Relaxed structures: amorphous P13Se87

A learned potential made each cell by melting and quenching, and DFT then relaxed it at 0 K.

A cell of the glass, with its volume free (P14Se90), relaxed in r2SCAN+rVV10:
104
Lattice="14.6204 0 0 0 14.6204 0 0 0 14.6204" pbc="T T T"
Se 9.377 3.438 0.119
Se 6.879 6.03 0.064
Se 10.529 7.128 0.4
Se 2.491 9.969 0.404
Se 2.95 0.804 0.604
Se 10.595 0.321 0.882
Se 0.029 7.876 1.316
Se 3.842 11.581 1.348
Se 5.316 4.901 1.434
Se 1.316 4.5 1.543
P 5.843 10.466 1.564
Se 12.254 3.274 1.9
Se 5.571 8.41 1.879
Se 9.354 8.484 1.948
Se 13.093 9.506 2.014
P 2.013 8.612 2.255
P 8.064 12.972 2.5
Se 2.881 1.571 2.801
Se 7.198 0.495 2.988
Se 13.36 1.478 2.993
Se 6.73 4.02 3.067
P 12.589 4.997 3.443
Se 6.497 11.585 3.445
Se 10.36 5.503 3.732
Se 1.205 10.153 3.736
P 10.418 7.819 3.778
Se 3.217 14.075 3.901
Se 12.538 8.593 4.118
Se 13.109 12.505 4.134
Se 11.172 13.916 4.203
Se 9.338 12.401 4.295
Se 8.714 1.485 4.397
Se 0.126 2.715 4.429
Se 1.079 6.184 4.418
Se 6.943 5.841 4.604
Se 3.291 10.496 4.808
Se 3.217 5.555 4.919
Se 12.892 3.83 5.396
Se 9.171 8.559 5.383
P 3.106 0.356 5.992
Se 4.467 2.17 5.954
Se 6.439 13.291 6.213
Se 13.965 12.267 6.272
Se 0.464 7.565 6.368
Se 2.976 3.893 6.62
Se 10.761 6.778 6.607
Se 8.095 1.245 6.738
Se 6.357 4.902 6.672
Se 11.926 0.76 6.818
Se 3.094 10.162 7.133
Se 12.671 10.406 7.127
Se 9.58 3.038 7.222
Se 4.26 13.478 7.182
Se 0.718 1.103 7.615
Se 3.9 8.067 7.623
Se 9.581 12.208 7.795
P 8.299 4.8 7.899
Se 1.839 6.839 8.018
Se 12.091 5.188 8.257
Se 13.169 1.945 8.392
Se 10.523 8.308 8.461
Se 7.447 12.832 8.519
Se 11.076 13.836 8.512
Se 13.391 10.463 9.358
Se 1.727 0.347 9.573
Se 7.273 3.713 9.621
P 11.63 6.779 9.661
Se 7.266 8.949 9.739
Se 3.586 1.806 10.047
Se 4.155 5.608 10.341
Se 4.613 11.041 10.309
Se 6.488 5.789 10.456
Se 13.598 7.539 10.509
Se 5.177 0.19 10.554
Se 11.636 11.242 10.736
P 6.708 10.507 11.08
Se 14.094 5.294 11.168
Se 1.605 12.141 11.181
Se 10.193 6.146 11.288
Se 12.604 13.342 11.34
Se 7.953 12.249 11.363
Se 13.674 1.731 11.694
Se 11.536 2.727 11.713
Se 9.786 8.405 11.816
Se 9.804 1.159 11.877
Se 0.33 10.45 12.186
P 3.63 11.8 12.198
P 4.071 4.933 12.509
Se 2.298 3.43 12.647
Se 4.469 13.897 12.605
Se 6.429 9.442 13.059
Se 7.757 4.405 13.241
Se 13.871 5.297 13.501
Se 2.818 6.607 13.538
Se 11.433 8.688 13.539
P 12.855 13.271 13.567
Se 7.227 0.405 13.916
P 9.111 1.301 14.025
Se 14.304 2.007 14.003
P 1.424 4.937 14.106
Se 14.053 11.377 14.138
Se 7.289 11.131 14.538
Se 0.81 0.007 14.604
Se 10.837 12.801 14.554

A cell of the glass, with its volume free (P12Se85), relaxed in r2SCAN+rVV10:
97
Lattice="14.3225 0 0 0 14.3225 0 0 0 14.3225" pbc="T T T"
Se 8.836 9.959 0.323
Se 2.535 3.306 0.422
Se 10.41 1.424 0.55
Se 11.705 5.004 0.843
Se 2.441 7.097 0.866
Se 8.804 6.263 1.061
Se 11.632 8.603 1.167
Se 3.681 9.046 1.33
Se 6.28 0.305 1.387
Se 6.248 2.616 1.432
Se 0.509 10.818 1.434
Se 11.195 13.639 1.456
Se 13.377 0.125 1.773
P 4.068 3.116 1.938
P 10.773 6.715 2.12
P 10.557 2.485 2.529
Se 7.378 7.538 2.461
P 2.242 10.181 2.707
Se 3.791 11.906 2.662
Se 3.141 1.377 3.022
Se 4.548 4.963 2.977
Se 2.195 6.163 2.994
P 12.621 1.739 3.168
Se 14.131 3.332 3.312
Se 14.086 7.142 3.359
Se 9.526 10.603 3.496
Se 9.428 1.066 3.91
Se 13.008 9.693 3.94
Se 11.524 11.729 3.959
Se 7.155 6.192 4.341
Se 4.862 0.732 4.491
P 4.504 11.701 4.853
Se 6.71 12.541 4.904
Se 4.658 9.445 4.985
Se 12.202 0.94 5.224
Se 12.741 4.31 5.2
Se 8.61 2.75 5.45
Se 8.138 10.745 5.403
Se 14.068 6.223 5.49
Se 0.346 10.34 5.462
Se 0.248 1.095 5.808
Se 8.85 7.108 5.783
Se 2.798 4.491 6.251
P 4.909 3.582 6.42
Se 4.101 1.441 6.607
Se 3.26 6.714 6.811
Se 7.932 1.117 7.01
Se 0.344 13.452 7.052
Se 5.015 9.596 7.321
Se 11.113 4.988 7.548
Se 13.546 10.505 7.519
Se 7.68 6.946 7.777
Se 3.378 11.288 7.876
Se 10.784 14.016 8.097
Se 7.778 4.572 8.16
Se 0.28 8.646 8.53
Se 5.526 4.016 8.589
Se 0.069 4.265 8.553
Se 11.055 7.143 8.64
P 9.464 1.528 8.68
Se 7.942 11.585 8.693
P 12.234 3.526 8.917
Se 2.69 6.465 9.123
Se 6.796 13.53 9.236
Se 0.084 14.171 9.289
Se 2.934 2.6 9.57
P 12.239 13.832 9.832
Se 12.957 7.595 9.856
Se 2.614 10.733 9.999
Se 11.814 11.613 10.245
P 0.785 2.995 10.288
Se 4.687 6.753 10.279
Se 7.177 9.988 10.272
Se 8.203 0.744 10.404
Se 3.513 14.135 10.701
Se 12.14 4.391 11.024
Se 9.156 8.973 10.974
Se 13.782 11.077 11.37
Se 4.068 11.946 11.436
Se 11.961 0.587 11.625
P 3.463 3.037 11.838
Se 6.807 4.443 11.828
Se 8.93 5.372 11.783
Se 10.24 3.347 11.893
Se 1.62 4.419 11.91
Se 4.142 8.353 12.025
Se 9.999 10.402 12.638
Se 2.75 1.013 12.729
Se 0.059 12.898 12.877
Se 7.617 12.813 12.967
Se 6.043 7.685 13.237
Se 12.16 7.905 13.276
Se 5.774 14.163 13.421
Se 5.801 5.404 13.763
Se 1.731 11.603 13.807
Se 13.436 6.115 14.045
Se 6.748 10.85 14.005

A cell of the glass, with its volume free (P14Se90), relaxed in r2SCAN+rVV10:
104
Lattice="14.6192 0 0 0 14.6192 0 0 0 14.6192" pbc="T T T"
Se 7.091 2.905 0.233
Se 9.24 6.008 0.166
Se 4.353 9.174 0.182
Se 14.04 12.446 0.235
Se 5.532 12.945 0.196
Se 1.887 6.489 0.276
Se 11.579 4.006 0.508
P 2.641 10.686 0.563
Se 13.805 4.321 1.029
Se 14.463 7.407 1.018
P 1.935 2.212 1.171
Se 8.717 11.438 1.283
Se 12.113 12.758 1.487
P 3.125 7.906 1.637
Se 2.523 0.068 1.817
Se 14.499 2.212 2.004
Se 3.29 3.818 1.977
Se 10.945 8.433 2.117
Se 3.625 11.93 2.198
Se 4.744 0.678 2.381
P 8.594 5.724 2.419
Se 8.207 14.267 2.504
Se 4.796 6.733 2.626
Se 11.441 1.336 2.971
Se 8.831 7.879 3.143
Se 9.173 1.757 3.253
Se 10.232 4.575 3.351
Se 12.207 9.724 3.595
P 4.092 2.433 3.71
Se 6.231 3.244 3.811
Se 12.582 6.385 3.926
Se 2.094 11.052 3.961
Se 13.798 13.578 4.223
Se 7.192 13.329 4.388
Se 3.42 6.809 4.666
Se 11.956 0.096 4.928
P 13.455 8.3 4.916
Se 0.72 1.96 5.231
Se 0.757 4.303 5.183
Se 9.313 10.304 5.461
Se 3.767 11.07 5.541
Se 13.091 4.828 5.59
Se 6.578 1.954 5.771
Se 9.018 12.615 5.814
Se 3.777 13.395 6.144
Se 4.725 5.66 6.2
Se 13.318 11.224 6.394
Se 7.35 9.509 6.623
Se 10.401 2.553 6.836
Se 8.934 4.463 6.893
Se 12.418 8.183 6.969
Se 0.154 13.036 7.023
Se 1.304 6.907 7.168
Se 1.322 9.197 7.341
Se 1.484 1.441 7.388
P 6.943 3.548 7.384
P 7.651 7.399 7.372
P 9.03 0.835 7.474
Se 5.39 7.298 7.782
Se 6.449 12.923 7.821
P 13.746 9.69 8.038
Se 11.203 12.931 8.072
Se 4.09 13.271 8.434
Se 14.049 1.352 8.636
Se 7.493 1.901 8.833
Se 13.556 4.969 9.06
Se 2.349 5.975 9.112
Se 0.81 12.206 9.183
P 10.285 14.544 9.155
Se 7.787 12.038 9.467
Se 11.282 5.237 9.664
Se 8.203 7.553 9.661
Se 14.393 3.09 10.172
Se 6.781 5.708 10.185
Se 11.472 1.303 10.268
Se 5.343 9.625 10.396
Se 3.06 9.823 10.4
Se 13.712 12.877 10.597
Se 8.751 13.826 10.685
Se 0.959 6.834 10.795
Se 3.97 1.482 11.044
Se 11.862 8.45 11.321
Se 7.888 4.016 11.43
Se 5.011 13.909 11.532
Se 11.326 6.135 11.789
Se 0.35 14.522 11.817
Se 2.463 8.187 12.014
Se 5.703 11.052 12.352
Se 8.021 10.657 12.474
Se 4.471 4.541 12.845
Se 11.441 2.974 12.947
P 4.056 2.213 13.174
P 6.662 4.476 13.29
Se 8.067 1.277 13.389
Se 2.366 12.052 13.425
Se 11.886 9.202 13.506
Se 1.8 2.586 13.554
P 3.947 13.827 13.577
Se 13.708 14.588 13.723
Se 10.332 1.096 13.871
Se 7.052 6.559 14.07
Se 14.091 9.353 14.327
Se 8.37 9.532 14.481
Se 10.236 12.59 14.59

A cell of the glass, with its volume free (P12Se85), relaxed in r2SCAN+rVV10:
97
Lattice="14.4489 0 0 0 14.4489 0 0 0 14.4489" pbc="T T T"
Se 8.17 3.382 0.545
Se 5.779 12.557 0.607
Se 0.197 7.699 0.658
Se 8.54 1.053 0.839
Se 4.416 7.305 0.772
Se 13.423 11.067 0.905
Se 11.924 12.802 1.388
P 12.523 7.497 1.458
Se 3.192 5.358 1.582
Se 9.015 8.675 1.716
Se 13.132 0.3 1.935
Se 2.215 10.337 1.97
Se 2.475 0.787 2.158
Se 12.52 5.327 2.246
Se 4.974 4.075 2.296
Se 4.349 9.486 2.275
Se 7.019 12.073 2.506
Se 0.992 8.432 2.783
Se 9.594 0.623 2.863
Se 4.708 0.607 3.048
Se 0.888 3.803 3.563
Se 14.021 5.758 4.01
Se 13.924 0.159 4.115
Se 5.397 11.395 4.059
Se 4.068 6.948 4.445
Se 11.167 9.568 4.404
Se 8.001 0.013 4.534
Se 7.474 6.631 4.572
Se 10.916 6.871 4.642
Se 4.399 13.555 4.752
Se 13.995 11.244 4.876
Se 4.263 4.691 4.977
Se 10.487 4.41 5.207
Se 11.861 0.237 5.358
Se 1.68 3.435 5.691
Se 5.732 7.968 5.761
P 2.272 9.4 5.834
P 12.965 9.415 5.759
P 9.102 7.315 5.871
Se 6.77 3.154 6.041
Se 8.459 1.508 6.278
Se 9.109 9.502 6.301
Se 1.273 11.363 6.46
Se 14.066 2.393 6.653
Se 0.881 7.827 6.922
Se 5.068 1.79 7.056
P 10.935 4.959 7.309
Se 4 9.595 7.31
Se 12.586 13.942 7.44
Se 6.609 12.599 7.568
Se 11.204 12.033 7.732
Se 12.757 5.861 7.775
Se 2.517 6.393 7.84
Se 9.155 6.327 7.92
Se 12.477 10.073 7.888
Se 7.576 9.225 8.341
Se 10.456 2.985 8.365
Se 3.76 3.167 8.368
Se 3.32 13.633 8.419
Se 14.261 3.161 8.838
Se 8.148 11.399 8.891
Se 5.458 6.63 8.971
P 3.599 7.943 9.058
P 5.163 13.071 9.247
Se 1.254 1.53 9.807
Se 6.627 0.105 10.201
Se 0.115 12.385 10.242
P 10.32 3.728 10.545
Se 4.639 3.399 10.574
Se 4.73 11.344 10.584
Se 8.104 4.087 10.95
Se 10.69 9.271 10.928
Se 11.506 5.33 11.125
Se 0.193 0.113 11.32
P 8.277 6.367 11.3
Se 6.071 6.951 11.293
Se 10.845 1.661 11.384
P 3.892 1.457 11.502
Se 12.979 9.456 11.459
Se 0.645 5.724 11.829
Se 6.741 10.918 11.812
P 13.024 11.707 11.794
Se 2.965 5.942 12.095
Se 5.872 0.576 12.36
Se 9.72 9.913 12.971
Se 3.241 7.986 13.248
Se 2.909 2.377 13.342
Se 0.18 11.689 13.436
Se 11.548 2.182 13.547
Se 13.878 2.462 13.467
Se 7.983 6.585 13.592
Se 14.322 4.754 13.85
Se 5.759 10.48 13.875
Se 11.491 6.804 13.986
P 9.584 8.059 14.262
Se 2.389 0.264 14.364
Se 5.914 3.385 14.446

A cell of the glass, with its volume free (P14Se89), relaxed in r2SCAN+rVV10:
103
Lattice="14.5481 0 0 0 14.5481 0 0 0 14.5481" pbc="T T T"
Se 5.206 3.512 0.141
Se 1.856 10.915 0.062
Se 9.171 11.469 0.139
Se 14.48 1.404 0.182
Se 7.452 4.173 0.52
Se 1.933 0.211 0.677
Se 12.536 10.659 0.664
Se 8.681 2.252 0.764
Se 2.231 4.966 0.923
Se 4.81 13.599 0.87
Se 12.288 8.353 1.149
P 7.191 12.086 1.083
Se 6.284 7.123 1.626
P 5.533 9.092 1.559
Se 12.668 3.875 1.703
Se 10.802 11.628 1.875
P 4.172 4.349 2.016
P 5.94 0.361 2.242
Se 11.983 0.162 2.295
P 2.567 11.157 2.281
Se 3.407 9.005 2.437
Se 7.988 13.714 2.398
Se 3.286 2.275 2.466
Se 9.553 6.019 2.56
Se 6.799 10.514 2.773
Se 11.89 5.647 2.975
Se 13.962 12.603 3.025
Se 9.042 2.145 3.194
Se 0.659 10.482 3.346
Se 12.451 2.127 3.351
Se 0.978 6.313 3.819
Se 7.313 3.471 3.953
Se 1.641 2.754 4.15
Se 0.754 14.086 4.241
Se 5.054 0.128 4.413
P 8.789 5.148 4.522
Se 2.469 4.759 5.073
Se 7.175 6.654 5.137
Se 11.902 9.925 5.13
Se 4.513 11.174 5.088
Se 9.868 8.772 5.342
P 6.109 12.873 5.29
Se 14.266 7.231 5.551
Se 11.339 12.182 5.591
Se 13.891 0.464 5.895
Se 8.23 0.685 6.037
Se 1.271 8.998 5.963
Se 10.474 1.159 6.331
Se 4.556 3.215 6.524
Se 3.048 11.575 6.824
Se 3.755 6.709 7.054
Se 7.262 5.694 7.295
Se 10.456 3.259 7.48
P 5.063 5.066 7.487
Se 5.767 9.019 7.512
Se 0.078 10.327 7.505
Se 5.661 13.378 7.505
Se 9.374 8.991 7.654
Se 7.686 10.59 7.774
Se 11.886 12.42 7.809
Se 14.047 13.711 7.808
P 7.622 14.417 8.085
Se 13.129 8.712 8.368
Se 2.147 0.204 8.578
Se 4.087 10.075 8.597
Se 12.262 3.102 8.918
Se 9.172 13.423 9.118
Se 6.677 1.659 9.185
Se 0.119 7.348 9.48
Se 5.362 4.762 9.769
Se 0.867 1.809 9.94
P 3.314 3.734 9.883
Se 2.705 13.156 10.088
Se 8.676 6.867 10.328
Se 0.057 11.872 10.635
Se 10.798 7.844 10.847
Se 5.761 11.761 10.942
Se 11.71 2.333 11.068
Se 2.063 5.283 11.064
Se 7.03 9.784 11.058
Se 7.879 1.674 11.177
Se 1.716 10.259 11.233
Se 4.125 8.026 11.441
Se 10.865 11.85 11.385
Se 12.86 0.272 11.472
Se 3.964 2.288 11.515
Se 0.381 8.344 11.622
Se 12.744 10.501 11.637
P 1.915 1.294 11.868
P 3.76 5.977 12.423
Se 7.433 12.806 12.355
Se 8.113 6.017 12.456
Se 10.068 4.687 12.571
P 11.367 6.52 12.691
P 6.003 8.498 12.656
Se 6.629 0.395 12.755
Se 11.324 13.68 12.809
Se 13.367 5.949 12.926
Se 0.701 2.865 13.002
Se 5.28 10.128 14.065
Se 2.709 6.9 14.233
Se 0.72 12.903 14.188
Se 10.43 7.782 14.409

A cell of the glass, with its volume free (P12Se85), relaxed in r2SCAN+rVV10:
97
Lattice="14.1936 0 0 0 14.1936 0 0 0 14.1936" pbc="T T T"
Se 5.301 1.326 0.106
Se 11.565 7.964 0.684
Se 2.253 13.505 0.842
Se 8.914 1.816 0.858
Se 9.974 12.568 1.012
Se 0.839 6.562 1.308
Se 7.735 9.022 1.35
Se 2.154 1.582 1.545
Se 4.429 7.698 1.46
Se 12.197 11.717 1.466
Se 6.579 12.514 2.035
Se 3.876 4.155 2.238
Se 8.292 5.109 2.212
P 9.771 0.218 2.336
Se 11.826 5.093 2.56
Se 1.089 12.505 2.607
Se 14.1 4.774 2.678
P 7.177 10.669 2.892
Se 11.521 1.106 3.067
Se 5.816 2.619 3.182
Se 4.141 6.122 3.306
Se 3.596 10.25 3.493
Se 13.944 9.139 3.68
Se 9.222 10.361 3.848
Se 4.574 0.932 3.98
Se 8.201 13.935 3.995
P 8.095 5.172 4.304
Se 5.659 9.879 4.448
Se 2.606 12.288 4.379
Se 11.172 6.31 4.512
Se 0.788 7.452 4.861
Se 12.597 12.38 4.881
Se 7.633 7.247 5.12
Se 6.444 3.888 5.181
Se 12.327 10.076 5.173
P 9.999 4.513 5.266
Se 1.735 2.476 5.511
Se 2.598 4.621 5.728
Se 13.567 2.531 5.759
Se 8.938 11.408 5.936
Se 9.176 0.849 6.017
Se 2.41 8.417 6.347
Se 0.03 13.2 6.447
Se 5.73 6.587 6.52
P 7.022 1.075 6.735
P 6.134 13.213 6.723
Se 3.997 13.906 7.216
Se 9.428 5.297 7.319
Se 9.162 9.442 7.327
Se 13.219 0.878 7.417
Se 12.844 8.244 7.865
Se 3.282 5.248 7.974
Se 1.812 7.138 8.197
Se 5.897 8.147 8.22
Se 12.979 4.943 8.386
Se 10.859 3.889 8.546
Se 12.639 10.374 8.716
Se 6.754 12.197 8.712
Se 7.397 1.831 8.842
Se 5.197 2.863 8.757
P 10.371 10.546 8.858
Se 10.24 12.792 8.883
Se 4.688 11.075 9.075
Se 1.614 10.508 9.252
P 3.991 13.222 9.429
Se 1.73 12.861 9.661
Se 12.854 6.791 9.808
Se 9.303 7.568 9.946
Se 1.872 1.902 9.955
Se 6.944 7.154 10.104
Se 4.221 5.792 10.726
Se 9.654 9.737 10.84
P 5.115 3.754 10.85
P 10.257 12.849 11.237
Se 13.582 0.204 11.332
Se 10.123 0.915 11.282
Se 0.756 9.66 11.272
P 3.254 2.655 11.406
Se 9.058 4.18 11.389
Se 12.666 3.325 11.563
Se 12.383 12.428 11.885
Se 6.257 10.222 12.157
Se 4.014 0.758 12.443
Se 2.589 8.759 12.407
Se 11.114 4.787 12.5
P 12.062 1.354 12.572
Se 2.355 4.08 12.94
Se 4.676 11.744 12.911
Se 7.737 4.3 13.294
Se 7.333 6.658 13.305
Se 7.548 0.907 13.402
Se 4.973 6.597 13.685
Se 8.063 10.377 13.668
Se 13.368 6.788 13.912
Se 0.876 2.627 14.046
Se 12.023 10.129 13.961
Se 3.17 10.329 14.044
